Relaxed point defects in Tl2SnO3 (Pnma)

Each is one defect in a periodic cell, named by the atoms that it adds and removes. Nearby atoms may have rearranged, and its site needn't be the most stable one. Unless it was free, the lattice is the bulk crystal's, which may come from another functional.

O in place of one Tl atom (O37Sn12Tl23, charge +1), loosely relaxed in r2SCAN:
72
Lattice="0 0 -10.1804 0 -12.0627 0 -12.8431 0 0" pbc="T T T"
O -5.524 -11.064 -10.095
Sn -5.044 -9.023 -10.068
O -5.608 -7.009 -10.085
O -7.149 -4.981 -10.149
Sn -4.989 -1.001 -10.136
Sn -5.073 -4.998 -9.999
O -5.606 -2.971 -9.841
Tl -11.342 -3.353 -8.712
O -8.871 -2.833 -8.71
O -8.74 -7.067 -8.647
O -8.414 -11.139 -8.509
Tl -11.203 -7.261 -8.431
O -3.936 -0.942 -8.431
O -4.234 -9.04 -8.288
Tl -1.738 -5.149 -8.151
O -4.197 -5.044 -8.247
Tl -1.747 -9.113 -8.09
O -12.633 -0.232 -7.86
Tl -1.864 -0.914 -7.718
O -11.603 -1.03 -7.273
Tl -8.253 -5.03 -7.21
Tl -8.904 -0.88 -7.206
Tl -8.164 -9.056 -7.084
O -10.714 -5.079 -7.028
Tl -4.931 -11.015 -6.911
Tl -4.835 -3.007 -6.944
O -10.52 -8.857 -6.774
Tl -4.801 -7.066 -6.791
O -2.315 -7.107 -6.669
O -2.264 -2.846 -6.713
O -2.399 -11.141 -6.517
Sn -11.494 -5.027 -5.242
O -0.766 -5.008 -5.238
O -12.041 -2.998 -5.192
Sn -11.562 -0.977 -5.179
Sn -11.465 -9.016 -5.098
O -0.732 -9.043 -5.088
O -12.024 -11.045 -5.007
O -12.072 -7.006 -4.975
Sn -1.296 -7.03 -5
Sn -1.262 -3.019 -5.008
O -0.778 -0.992 -4.972
Sn -1.254 -11.026 -4.901
O -10.392 -4.957 -3.633
O -10.399 -1.038 -3.631
O -10.526 -9.037 -3.385
Tl -7.935 -5.021 -3.376
Tl -8.037 -9.054 -3.301
O -2.144 -6.979 -3.25
O -2.124 -3.061 -3.269
Tl -7.911 -0.981 -3.32
O -2.07 -11.044 -3.134
Tl -4.587 -3.058 -3.068
Tl -4.53 -11.007 -3.011
Tl -4.607 -7.004 -2.969
Tl -10.931 -3.016 -2.136
Tl -11.017 -11.087 -1.963
Tl -11 -6.94 -2.034
O -8.515 -6.973 -1.864
O -8.489 -3.035 -1.872
O -8.577 -11.075 -1.81
Tl -1.514 -8.967 -1.71
Tl -1.569 -5.018 -1.726
Tl -1.553 -1.055 -1.72
O -3.987 -1.076 -1.615
O -3.964 -9.011 -1.512
O -4.044 -4.934 -1.474
O -7.048 -1.003 -0.252
Sn -7.63 -11.065 -0.105
O -7.106 -9.047 -0.148
Sn -7.686 -7.024 -0.103
Sn -7.689 -2.971 -0.088

O in place of one Tl atom (O37Sn12Tl23, charge -1), loosely relaxed in r2SCAN:
72
Lattice="0 0 -10.1804 0 -12.0627 0 -12.8431 0 0" pbc="T T T"
Sn -5.032 -9.025 -10.155
Sn -5.042 -5.008 -10.082
Sn -4.975 -0.982 -10.133
O -5.593 -7.022 -10.045
O -5.574 -2.999 -9.96
O -8.787 -2.99 -8.778
O -8.549 -11.049 -8.661
O -8.733 -7.056 -8.716
Tl -11.262 -3.005 -8.507
Tl -11.203 -7.205 -8.39
Tl -1.569 -0.99 -8.371
O -4.122 -0.874 -8.372
O -4.359 -9.004 -8.281
O -4.177 -5.038 -8.328
Tl -1.696 -5.09 -8.213
Tl -2.477 -9.369 -7.322
Tl -8.245 -4.991 -7.271
O -1.066 -10.898 -7.177
Tl -8.213 -9.115 -7.193
Tl -8.377 -0.978 -7.216
O -10.666 -5.034 -7.008
Tl -4.712 -2.924 -6.963
Tl -4.959 -6.872 -6.858
O -2.255 -3.017 -6.875
O -10.716 -1.242 -6.933
Tl -5.296 -11.285 -6.799
O -10.526 -8.861 -6.767
O -2.348 -7.265 -6.67
O -3.253 -10.532 -5.559
O -0.754 -5.073 -5.437
Sn -11.474 -5.029 -5.236
Sn -1.304 -3.046 -5.169
Sn -11.522 -1.012 -5.189
O -0.785 -1.023 -5.244
Sn -1.321 -11.067 -5.082
Sn -11.465 -9.095 -5.094
O -0.702 -9.039 -4.999
Sn -1.224 -7.051 -5.025
O -12.01 -7.019 -4.954
O -12.098 -3.056 -4.966
O -12.021 -11.089 -4.897
O -10.347 -5.006 -3.637
O -10.414 -1.057 -3.567
O -2.213 -3.125 -3.45
O -10.465 -9.052 -3.409
Tl -7.998 -9.065 -3.368
Tl -7.908 -5.024 -3.432
Tl -7.949 -0.975 -3.428
O -2.094 -6.925 -3.291
O -1.865 -11.162 -3.154
Tl -4.345 -10.973 -3.177
Tl -4.616 -3.004 -3.073
Tl -4.512 -7.042 -3.035
Tl -10.965 -6.962 -2.084
Tl -10.924 -3.042 -2.114
Tl -11.007 -11.138 -2.018
O -8.436 -3.019 -1.959
O -8.522 -11.078 -1.919
O -8.499 -6.985 -1.932
Tl -1.458 -1.135 -1.864
Tl -1.387 -9.076 -1.823
Tl -1.554 -4.955 -1.817
O -4.011 -5.006 -1.557
O -3.908 -1.14 -1.571
O -3.824 -8.91 -1.487
O -7.081 -9.027 -0.292
O -7.034 -0.996 -0.259
Sn -7.637 -11.056 -0.18
Sn -7.67 -7.024 -0.167
Sn -7.641 -2.983 -0.174
O -7.105 -5.007 -0.144
O -5.528 -11.026 -0.001

O in place of one Tl atom (O37Sn12Tl23, charge -3), loosely relaxed in r2SCAN:
72
Lattice="0 0 -10.1804 0 -12.0627 0 -12.8431 0 0" pbc="T T T"
Sn -7.765 -11.066 -10.162
O -7.182 -9.05 -10.051
Sn -5.081 -5.041 -10.019
O -7.19 -1.045 -10.036
O -5.679 -11.084 -9.869
Sn -5.112 -9.077 -9.859
O -5.646 -7.037 -9.855
Sn -5.108 -1.008 -9.937
O -8.891 -6.94 -8.697
O -8.795 -3.161 -8.685
O -8.824 -11.091 -8.523
Tl -11.361 -7.029 -8.508
Tl -11.283 -3.149 -8.49
Tl -11.349 -11.066 -8.444
O -4.33 -4.894 -8.224
O -4.279 -1.09 -8.171
O -4.322 -9.08 -8.069
Tl -1.791 -9.232 -8.043
Tl -1.873 -4.857 -8.038
Tl -1.81 -1.019 -7.965
Tl -8.273 -1.089 -7.182
O -10.862 -8.928 -7.111
Tl -8.317 -5.087 -7.14
O -10.676 -1.223 -7.132
Tl -8.448 -8.96 -6.999
O -10.746 -5.13 -6.903
Tl -4.851 -6.975 -6.749
O -2.447 -6.745 -6.652
Tl -4.746 -11.128 -6.592
Tl -4.862 -2.988 -6.643
O -2.33 -11.285 -6.453
O -2.4 -2.926 -6.397
O -12.039 -11.162 -5.89
O -0.918 -8.987 -5.749
O -12.098 -3.042 -5.296
Sn -11.469 -1.007 -5.34
Sn -11.56 -9.135 -5.235
Sn -1.34 -7.087 -5.07
Sn -11.568 -5.076 -5.128
O -12.131 -7.076 -4.999
Sn -1.131 -10.941 -4.87
O -0.79 -5.023 -4.832
Sn -1.251 -2.957 -4.815
O -0.599 -0.957 -4.645
O -9.878 -8.678 -4.284
O -10.234 -1.196 -3.859
O -12.595 -9.933 -3.649
O -10.47 -4.997 -3.515
O -2.327 -11.023 -3.276
Tl -7.778 -9.189 -3.345
O -2.149 -7.242 -3.295
Tl -8.006 -5.063 -3.345
Tl -7.942 -0.869 -3.339
O -2.063 -3.014 -3.034
Tl -4.644 -11.038 -2.87
Tl -4.549 -7.173 -2.889
Tl -4.506 -2.998 -2.823
Tl -10.835 -7.459 -2.359
Tl -10.947 -2.836 -2.197
O -8.382 -7.122 -1.893
O -8.507 -2.969 -1.894
O -8.414 -11.075 -1.795
Tl -1.306 -9.191 -1.805
Tl -1.45 -5.201 -1.795
Tl -1.481 -0.806 -1.763
O -3.937 -5.127 -1.417
O -3.991 -0.962 -1.357
O -4.102 -9.064 -1.339
O -7.137 -5.047 -0.157
Sn -7.712 -7.058 -0.065
Sn -7.71 -3.043 -0.121
O -5.618 -3.027 -0.011

O in place of one Tl atom (O37Sn12Tl23, charge -2, atomic moments summing to 0.8 μB), loosely relaxed in r2SCAN:
72
Lattice="0 0 -10.1804 0 -12.0627 0 -12.8431 0 0" pbc="T T T"
Sn -7.753 -11.07 -10.141
O -7.167 -9.061 -10.058
Sn -5.079 -5.047 -10.071
O -5.665 -11.083 -9.954
O -7.197 -1.043 -10.031
Sn -5.11 -1.008 -10.024
Sn -5.091 -9.085 -9.926
O -5.625 -7.052 -9.909
O -8.812 -7.007 -8.6
O -8.756 -3.17 -8.623
O -8.763 -11.056 -8.475
Tl -11.295 -7.085 -8.361
Tl -11.251 -3.152 -8.431
Tl -11.301 -11.028 -8.344
O -4.276 -4.91 -8.3
O -4.2 -1.069 -8.298
O -4.247 -9.102 -8.165
Tl -1.708 -9.189 -8.115
Tl -1.811 -4.879 -8.12
Tl -1.731 -1.006 -8.034
Tl -8.275 -5.087 -7.073
O -10.652 -1.223 -7.067
Tl -8.237 -1.094 -7.124
Tl -8.307 -9.013 -6.983
O -10.691 -8.926 -6.906
Tl -4.788 -6.988 -6.826
O -10.714 -5.14 -6.828
Tl -4.801 -2.973 -6.76
Tl -4.686 -11.13 -6.688
O -2.375 -6.795 -6.75
O -2.286 -11.268 -6.522
O -2.345 -2.922 -6.488
O -11.98 -11.151 -5.797
O -0.851 -8.989 -5.793
Sn -11.471 -1.017 -5.283
O -12.099 -3.043 -5.235
Sn -11.543 -9.141 -5.102
Sn -1.33 -7.098 -5.116
Sn -11.575 -5.075 -5.071
Sn -1.131 -10.93 -4.912
O -12.124 -7.086 -4.923
O -0.81 -5.035 -4.874
Sn -1.271 -2.962 -4.858
O -0.634 -0.945 -4.675
O -9.981 -8.68 -3.933
O -10.261 -1.194 -3.779
O -12.693 -9.937 -3.601
O -2.423 -10.94 -3.359
O -2.23 -7.282 -3.383
O -10.517 -4.996 -3.431
Tl -8.057 -5.056 -3.294
Tl -7.967 -0.899 -3.311
Tl -7.906 -9.213 -3.195
O -2.132 -3.005 -3.102
Tl -4.617 -7.159 -2.98
Tl -4.697 -10.959 -2.941
Tl -4.583 -3.02 -2.941
Tl -10.919 -7.314 -2.188
Tl -10.989 -2.817 -2.131
Tl -1.416 -9.148 -1.856
Tl -1.522 -5.185 -1.864
O -8.462 -11.068 -1.762
O -8.453 -7.178 -1.825
O -8.54 -2.973 -1.848
Tl -1.578 -0.815 -1.827
O -4.003 -5.148 -1.515
O -4.121 -0.915 -1.532
O -4.124 -9.08 -1.441
O -7.149 -5.062 -0.131
Sn -7.718 -3.049 -0.088
Sn -7.7 -7.071 -0.02
O -5.623 -3.03 -0.045

O in place of one Sn atom (O37Sn11Tl24, charge -2), loosely relaxed in r2SCAN:
72
Lattice="0 0 -10.1804 0 -12.0627 0 -12.8431 0 0" pbc="T T T"
Sn -5.097 -0.925 -10.172
Sn -4.961 -5.008 -10.055
O -9.103 -10.884 -10.035
O -5.529 -6.974 -9.828
O -5.53 -3.042 -9.843
O -9.837 -12.029 -9.498
O -8.654 -6.971 -8.616
O -8.641 -3.127 -8.59
O -4.274 -9.147 -8.385
Tl -11.131 -7.023 -8.353
Tl -11.114 -2.987 -8.384
O -4.268 -0.875 -8.373
O -4.033 -5.004 -8.322
Tl -11.704 -11.14 -8.243
Tl -1.843 -9.076 -8.218
Tl -1.854 -0.974 -8.187
Tl -1.654 -4.995 -8.141
Tl -8.199 -9.308 -7.774
Tl -8.27 -0.756 -7.72
Tl -8.099 -5.028 -7.077
Tl -4.806 -7.061 -7.007
Tl -4.82 -2.966 -6.99
O -10.599 -9.09 -6.947
O -10.533 -4.983 -6.871
O -10.695 -1.015 -6.874
Tl -4.801 -11.041 -6.838
O -2.291 -7.077 -6.752
O -2.286 -2.948 -6.699
O -2.318 -11.068 -6.619
O -12.013 -7.038 -5.253
Sn -11.446 -9.054 -5.182
Sn -11.47 -5.023 -5.16
O -0.715 -5.023 -5.183
O -12.041 -11.053 -5.135
Sn -1.254 -7.042 -5.101
O -12.018 -3.013 -5.076
Sn -11.466 -0.995 -5.084
Sn -1.283 -11.049 -4.962
O -0.71 -9.042 -5.031
Sn -1.26 -3.005 -5.041
O -0.723 -0.999 -4.956
O -10.518 -9.026 -3.472
O -10.543 -5.066 -3.45
O -2.14 -6.962 -3.365
O -10.555 -0.938 -3.365
O -2.148 -3.103 -3.311
O -2.142 -11.029 -3.21
Tl -8.041 -4.993 -3.234
Tl -4.612 -6.899 -3.137
Tl -4.616 -3.104 -3.11
Tl -4.661 -11.042 -2.932
Tl -8.005 -9.205 -2.809
Tl -8.014 -0.751 -2.711
Tl -11.429 -11.02 -1.965
Tl -11.028 -7.075 -1.985
Tl -11.042 -2.969 -1.94
Tl -1.67 -8.932 -1.79
O -8.607 -6.989 -1.772
Tl -1.529 -5.038 -1.832
Tl -1.654 -1.074 -1.78
O -8.626 -3.028 -1.746
O -4.077 -8.661 -1.638
O -3.96 -5.013 -1.551
O -4.048 -1.346 -1.617
O -9.111 -10.962 -1.313
O -4.953 -11.039 -0.454
O -7.024 -5.007 -0.305
O -7.102 -8.964 -0.194
O -7.097 -1.043 -0.183
Sn -7.584 -6.995 -0.087
Sn -7.594 -3.011 -0.068
Sn -5.101 -9.09 -0.002

O in place of one Sn atom (O37Sn11Tl24, charge -4), loosely relaxed in r2SCAN:
72
Lattice="0 0 -10.1804 0 -12.0627 0 -12.8431 0 0" pbc="T T T"
Sn -7.761 -3.008 -10.161
Sn -5.234 -9.164 -10.116
O -7.241 -5.059 -10.042
Sn -5.206 -0.98 -10.002
O -5.695 -7.071 -9.904
Sn -5.187 -5.06 -9.853
O -5.706 -3.062 -9.714
O -8.99 -7.074 -8.741
O -9.218 -11.122 -8.621
O -8.939 -3.035 -8.592
Tl -11.487 -11.035 -8.434
Tl -11.389 -7.145 -8.398
Tl -11.364 -3.007 -8.445
O -4.377 -9.162 -8.33
O -4.446 -0.898 -8.173
O -4.342 -5.103 -8.081
Tl -1.962 -9.174 -7.94
Tl -1.947 -5.057 -7.888
Tl -2.013 -0.913 -7.912
Tl -8.25 -9.313 -7.469
Tl -8.373 -0.794 -7.326
Tl -8.348 -5.125 -7.235
O -10.788 -5.053 -6.997
O -10.896 -1.003 -7.005
O -10.78 -9.071 -6.908
Tl -5.032 -7.209 -6.816
Tl -5.062 -2.95 -6.777
Tl -5.05 -11.015 -6.655
O -2.503 -7.154 -6.47
O -2.52 -2.952 -6.469
O -2.474 -11.067 -6.27
O -12.174 -3.042 -5.266
O -12.165 -7.035 -5.234
Sn -11.613 -5.039 -5.226
Sn -11.539 -1.021 -5.166
Sn -11.515 -9.056 -5.102
O -12.076 -11.07 -5.043
O -0.872 -5.042 -5.029
Sn -1.362 -7.071 -4.888
Sn -1.367 -3.014 -4.895
O -0.755 -9.054 -4.793
O -0.768 -1.022 -4.814
Sn -1.295 -11.067 -4.707
O -7.75 -10.818 -4.528
Tl -7.998 -8.394 -4.1
Tl -7.837 -1.009 -3.761
O -10.295 -1.289 -3.713
O -10.396 -8.78 -3.553
O -10.548 -5.011 -3.595
Tl -8.024 -4.903 -3.338
O -7.196 -10.473 -3.167
O -2.163 -6.982 -3.11
O -2.125 -3.092 -3.099
Tl -4.749 -11.124 -2.881
O -1.881 -11.053 -2.856
Tl -4.656 -6.93 -2.926
Tl -4.602 -3.102 -2.869
Tl -10.972 -2.934 -2.086
Tl -10.939 -7.019 -2.029
O -8.534 -6.849 -1.858
O -8.64 -3.21 -1.71
Tl -1.605 -5.038 -1.583
Tl -1.698 -8.981 -1.517
O -4.131 -8.791 -1.545
Tl -1.601 -1.085 -1.494
O -4.078 -5.033 -1.29
O -3.979 -1.479 -1.285
Tl -8.731 -11.126 -0.859
O -5.136 -11.118 -0.386
O -7.255 -9.103 -0.094
Sn -7.757 -7.108 -0.088
O -7.218 -1.032 -0.037

O in place of one Sn atom (O37Sn11Tl24, charge -1, atomic moments summing to 0.8 μB), loosely relaxed in r2SCAN:
72
Lattice="0 0 -10.1804 0 -12.0627 0 -12.8431 0 0" pbc="T T T"
O -9.054 -10.927 -10.136
Sn -5 -5.004 -10.053
O -5.534 -6.984 -9.895
O -5.542 -3.027 -9.88
O -9.737 -11.976 -9.588
O -8.665 -7.01 -8.586
O -8.659 -3.029 -8.573
O -4.258 -9.133 -8.404
Tl -11.142 -3.001 -8.361
O -4.273 -0.883 -8.379
Tl -11.153 -7.018 -8.339
O -4.079 -5.013 -8.316
Tl -1.848 -9.073 -8.228
Tl -1.691 -5.014 -8.174
Tl -1.863 -0.984 -8.207
Tl -11.687 -11.108 -8.108
Tl -8.132 -9.139 -7.505
Tl -8.202 -0.84 -7.532
Tl -8.101 -5.003 -7.103
Tl -4.8 -7.068 -7.002
Tl -4.802 -2.974 -6.979
Tl -4.784 -11.037 -6.871
O -10.572 -9.099 -6.894
O -10.542 -4.989 -6.872
O -10.628 -0.995 -6.851
O -2.303 -7.092 -6.757
O -2.292 -2.956 -6.726
O -2.306 -11.07 -6.648
O -12.02 -7.042 -5.218
Sn -11.478 -5.029 -5.159
O -0.72 -5.029 -5.194
O -12.044 -11.058 -5.131
Sn -11.462 -9.047 -5.145
Sn -1.272 -7.045 -5.101
O -12.019 -3.017 -5.089
Sn -1.272 -3.014 -5.063
Sn -11.473 -1.009 -5.087
Sn -1.301 -11.057 -4.976
O -0.716 -9.047 -5.043
O -0.722 -1.007 -5.001
O -10.539 -5.065 -3.453
O -10.534 -9.048 -3.431
O -2.155 -6.965 -3.366
O -10.557 -0.936 -3.368
O -2.166 -3.106 -3.336
O -2.104 -11.047 -3.203
Tl -8.04 -4.997 -3.243
Tl -4.624 -6.894 -3.131
Tl -4.627 -3.104 -3.103
Tl -4.623 -11.056 -2.934
Tl -7.984 -9.078 -2.933
Tl -7.998 -0.853 -2.808
Tl -11.507 -11.053 -2.075
Tl -11.036 -7.036 -1.955
Tl -11.046 -3.014 -1.94
Tl -1.686 -8.922 -1.798
O -8.579 -6.996 -1.777
Tl -1.569 -5.034 -1.837
O -8.593 -3.011 -1.769
Tl -1.657 -1.117 -1.786
O -4.07 -8.664 -1.654
O -3.998 -5.001 -1.552
O -4.019 -1.364 -1.609
O -9.097 -10.941 -1.319
O -4.927 -11.044 -0.48
O -7.109 -8.997 -0.166
O -7.094 -5.004 -0.179
O -7.102 -1.013 -0.207
Sn -7.591 -7.024 -0.064
Sn -7.601 -2.983 -0.058
Sn -5.098 -9.098 -0.016
Sn -5.091 -0.924 -0.002

O in place of one Sn atom (O37Sn11Tl24, charge -3, atomic moments summing to 0.9 μB), loosely relaxed in r2SCAN:
72
Lattice="0 0 -10.1804 0 -12.0627 0 -12.8431 0 0" pbc="T T T"
Sn -5.157 -9.102 -9.963
Sn -5.152 -0.966 -9.969
Sn -5.133 -5.037 -9.816
O -5.666 -3.038 -9.762
O -5.675 -7.035 -9.724
O -8.94 -7.012 -8.751
O -9.139 -11.071 -8.693
O -8.922 -3.068 -8.729
Tl -11.435 -11.067 -8.46
Tl -11.372 -7.068 -8.432
Tl -11.356 -2.978 -8.429
O -4.393 -9.144 -8.137
O -4.386 -0.941 -8.145
O -4.349 -5.02 -8.015
Tl -1.961 -9.108 -7.893
Tl -1.952 -0.954 -7.9
Tl -1.949 -5.027 -7.83
Tl -8.33 -9.276 -7.382
Tl -8.319 -0.786 -7.375
Tl -8.337 -5.043 -7.28
O -10.828 -9.052 -6.997
O -10.747 -5.013 -6.986
O -10.819 -0.997 -6.981
Tl -5.037 -7.124 -6.7
Tl -5.023 -2.937 -6.69
Tl -4.972 -11.072 -6.631
O -2.507 -7.106 -6.402
O -2.491 -2.941 -6.399
O -2.442 -11.064 -6.313
O -12.148 -7.026 -5.291
O -12.133 -3.018 -5.255
O -9.156 -11.059 -5.209
Sn -11.485 -9.052 -5.159
Sn -11.586 -5.025 -5.221
Sn -11.469 -0.985 -5.142
O -12.063 -11.051 -4.983
Sn -1.324 -7.053 -4.852
O -0.826 -5.022 -4.941
O -0.732 -9.05 -4.801
Sn -1.315 -2.988 -4.842
O -0.722 -0.994 -4.791
Sn -1.291 -11.056 -4.726
O -8.366 -11.007 -4.113
Tl -7.983 -8.491 -3.846
Tl -7.969 -1.452 -3.764
O -10.356 -8.646 -3.636
O -10.517 -5.032 -3.59
O -10.353 -1.37 -3.605
Tl -8.015 -5.003 -3.345
O -2.072 -7.004 -3.045
O -2.072 -3.051 -3.04
O -2.095 -11.057 -2.945
Tl -4.532 -6.947 -2.802
Tl -4.528 -3.119 -2.79
Tl -4.631 -11.057 -2.66
Tl -10.974 -7.009 -2.028
Tl -10.985 -3.039 -2.025
O -8.55 -6.938 -1.855
O -8.566 -3.11 -1.837
Tl -1.552 -9.002 -1.519
Tl -1.495 -5.031 -1.532
Tl -1.55 -1.047 -1.515
O -3.964 -8.737 -1.325
O -3.96 -1.314 -1.335
O -3.955 -5.046 -1.204
Tl -8.575 -11.066 -0.777
O -5.073 -11.064 -0.194
O -7.142 -9.05 -0.18
O -7.143 -1.016 -0.155
Sn -7.706 -7.081 -0.09
O -7.156 -5.037 -0.076
Sn -7.703 -2.989 -0.08

Tl in place of one O atom (O35Sn12Tl25, charge +1), loosely relaxed in r2SCAN:
72
Lattice="0 0 -10.1804 0 -12.0627 0 -12.8431 0 0" pbc="T T T"
Sn -5.114 -9.069 -10.064
O -5.599 -7.023 -10.136
O -5.567 -3.013 -10.138
Sn -5.102 -0.955 -10.055
Sn -7.885 -11.033 -10.019
O -5.72 -11.044 -9.957
Sn -5.032 -5.024 -10.037
Tl -10.365 -1.06 -10.035
O -8.931 -2.935 -8.853
O -8.732 -7 -8.639
Tl -11.213 -7.035 -8.524
O -4.26 -8.998 -8.298
O -4.252 -1.01 -8.289
Tl -11.585 -10.823 -8.171
O -4.257 -5.023 -8.244
Tl -11.572 -3.277 -8.219
Tl -1.864 -9.015 -8.05
Tl -1.851 -0.991 -8.083
Tl -1.84 -5.072 -8.022
Tl -8.234 -4.956 -7.257
Tl -8.177 -8.93 -7.169
Tl -8.225 -1.168 -7.178
O -10.685 -1.01 -7.078
O -10.676 -5.119 -6.962
Tl -4.885 -11.044 -6.852
O -10.627 -8.943 -6.948
Tl -4.881 -7.042 -6.807
Tl -4.83 -2.986 -6.801
O -2.402 -11.05 -6.6
O -2.369 -3.004 -6.592
O -2.418 -7.059 -6.521
O -12.076 -11.033 -5.454
O -12.062 -3.02 -5.335
Sn -11.507 -0.991 -5.289
Sn -11.516 -9.017 -5.199
Sn -11.537 -5.05 -5.207
O -12.089 -7.035 -5.123
Sn -1.31 -11.055 -4.985
O -0.756 -5.019 -4.974
Sn -1.298 -2.999 -4.96
O -0.713 -0.991 -4.993
O -0.736 -9.054 -4.935
Sn -1.324 -7.042 -4.902
O -10.438 -0.968 -3.66
O -10.396 -9.062 -3.611
O -10.413 -5.015 -3.618
Tl -7.929 -5.037 -3.415
Tl -7.92 -0.888 -3.296
O -2.09 -11.079 -3.2
Tl -7.898 -9.118 -3.221
O -2.08 -2.988 -3.177
O -2.098 -7.037 -3.119
Tl -4.557 -11.054 -3.02
Tl -4.562 -7.034 -2.944
Tl -4.544 -2.987 -2.938
Tl -10.97 -3.073 -2.271
Tl -10.991 -10.967 -2.198
Tl -10.979 -7.036 -2.098
O -8.538 -6.977 -1.877
O -8.52 -3.005 -1.931
O -8.575 -11.079 -1.738
Tl -1.557 -9.081 -1.669
Tl -1.508 -5.008 -1.68
Tl -1.536 -0.976 -1.692
O -4.023 -9.09 -1.505
O -3.952 -5.016 -1.482
O -3.996 -0.926 -1.488
Sn -7.64 -3.029 -0.179
O -7.176 -9.004 -0.1
Sn -7.681 -7.014 -0.122
O -7.158 -1.034 -0.073
O -7.132 -5.011 -0.005

Tl in place of one O atom (O35Sn12Tl25, charge +3), relaxed in r2SCAN:
72
Lattice="0 0 -10.1804 0 -12.0627 0 -12.8431 0 0" pbc="T T T"
O -5.668 -7.083 -10.162
O -5.669 -2.97 -10.17
Sn -5.1 -5.028 -10.112
Tl -0.095 -11.084 -9.978
Sn -5.047 -9.056 -10.028
Sn -5.047 -0.999 -10.031
O -7.203 -9.128 -9.83
O -7.204 -0.924 -9.824
O -8.739 -6.945 -8.561
O -8.741 -3.115 -8.565
Tl -11.259 -6.992 -8.443
Tl -11.262 -3.065 -8.449
Tl -10.104 -11.056 -8.306
O -4.297 -5.02 -8.336
O -4.273 -0.973 -8.25
O -4.275 -9.081 -8.247
Tl -1.827 -5.015 -8.095
Tl -1.853 -9.003 -7.965
Tl -1.855 -1.067 -7.959
O -10.571 -9.202 -7.035
Tl -8.001 -8.667 -7.021
O -10.661 -5.025 -6.97
Tl -8.231 -5.029 -7.043
Tl -8.009 -1.395 -7.023
O -10.58 -0.855 -7.044
Tl -4.814 -6.979 -6.787
Tl -4.829 -3.071 -6.787
Tl -4.857 -11.06 -6.747
O -2.425 -11.069 -6.58
O -2.362 -6.977 -6.552
O -2.384 -3.073 -6.528
Sn -11.494 -9.073 -5.29
O -12.021 -7.055 -5.299
O -12.02 -3.001 -5.295
Sn -11.491 -0.984 -5.294
Sn -11.466 -5.028 -5.187
O -12.049 -11.06 -5.146
O -0.729 -9.056 -5.113
O -0.726 -1.002 -5.108
Sn -1.296 -11.061 -4.986
Sn -1.245 -7.04 -4.948
Sn -1.245 -3.014 -4.939
O -0.683 -5.027 -4.812
O -10.371 -9.07 -3.686
O -10.358 -0.977 -3.697
O -10.392 -5.026 -3.559
Tl -7.916 -8.995 -3.408
Tl -7.902 -1.056 -3.41
O -2.101 -11.062 -3.208
O -2.039 -7.185 -3.158
Tl -7.922 -5.027 -3.249
O -2.027 -2.873 -3.143
Tl -4.603 -11.049 -2.989
Tl -4.548 -7.033 -3.007
Tl -4.542 -3.029 -3.006
Tl -10.905 -11.061 -2.319
Tl -10.985 -7.078 -2.12
Tl -10.981 -2.967 -2.126
O -8.468 -11.059 -1.921
Tl -1.608 -9.067 -1.772
O -8.535 -7.199 -1.802
O -8.534 -2.853 -1.805
Tl -1.62 -0.983 -1.771
Tl -1.498 -5.034 -1.702
O -3.971 -9.01 -1.483
O -3.995 -5.027 -1.533
O -3.977 -1.039 -1.491
Sn -7.648 -11.058 -0.174
O -5.591 -11.059 -0.201
O -7.17 -5.026 -0.125
Sn -7.723 -7.042 -0.047
Sn -7.723 -3.007 -0.05

Tl in place of one O atom (O35Sn12Tl25, charge -1), relaxed in r2SCAN:
72
Lattice="0 0 -10.1804 0 -12.0627 0 -12.8431 0 0" pbc="T T T"
O -5.642 -7.041 -10.154
O -5.638 -3.013 -10.166
O -7.22 -9.033 -10.062
O -7.186 -5.029 -10.07
Sn -5.162 -9.078 -9.977
Sn -5.114 -5.027 -10.027
O -7.219 -1.019 -10.036
Sn -5.159 -0.974 -9.983
O -8.948 -11.056 -8.919
Tl -11.333 -11.042 -8.577
O -8.832 -7.04 -8.578
O -8.816 -3.033 -8.56
Tl -11.274 -7.021 -8.408
Tl -11.258 -3.03 -8.411
O -4.361 -9.06 -8.189
O -4.309 -5.014 -8.246
O -4.362 -0.978 -8.193
Tl -1.9 -9.044 -8.001
Tl -1.869 -5.004 -8.019
Tl -1.906 -1.009 -7.995
Tl -8.281 -9.206 -7.344
Tl -8.282 -0.841 -7.347
Tl -8.237 -5.058 -7.053
O -10.776 -9.112 -6.993
O -10.787 -0.914 -7.01
O -10.717 -5.024 -6.915
Tl -4.922 -11.049 -6.677
Tl -4.912 -7.018 -6.737
Tl -4.924 -3.011 -6.731
O -2.448 -11.063 -6.506
O -2.433 -6.981 -6.527
O -2.449 -3.045 -6.496
Sn -11.547 -9.04 -5.206
O -12.099 -7.031 -5.165
Sn -11.537 -0.989 -5.214
O -0.792 -9.044 -5.062
Sn -11.514 -5.019 -5.137
O -12.085 -3.003 -5.142
O -0.778 -0.992 -5.049
Sn -1.333 -11.052 -4.901
O -12.083 -11.046 -4.928
Sn -1.325 -7.024 -4.919
O -0.753 -5.016 -4.864
Sn -1.319 -3.006 -4.901
Tl -8.136 -2.049 -4.153
Tl -8.083 -8.137 -4.048
Tl -7.449 -11.153 -3.721
O -10.416 -8.991 -3.607
O -10.393 -1.007 -3.624
O -10.437 -5.035 -3.509
Tl -7.882 -5.056 -3.277
O -2.118 -11.051 -3.111
O -2.13 -7.087 -3.139
O -2.114 -2.953 -3.117
Tl -4.597 -7.091 -2.88
Tl -4.598 -2.967 -2.888
Tl -4.506 -11.041 -2.777
Tl -10.866 -11.045 -2.207
Tl -10.99 -2.999 -2.052
Tl -11.019 -7.036 -2.035
O -8.63 -6.999 -1.768
O -8.61 -3.061 -1.761
Tl -1.556 -5.029 -1.685
Tl -1.521 -9.035 -1.62
Tl -1.522 -1.003 -1.607
O -4.014 -5.033 -1.469
O -3.95 -9.062 -1.351
O -3.953 -0.976 -1.364
Sn -7.864 -11.064 -0.442
O -5.701 -11.057 -0.023
Sn -7.748 -7.041 -0.032
Sn -7.743 -3.012 -0.022
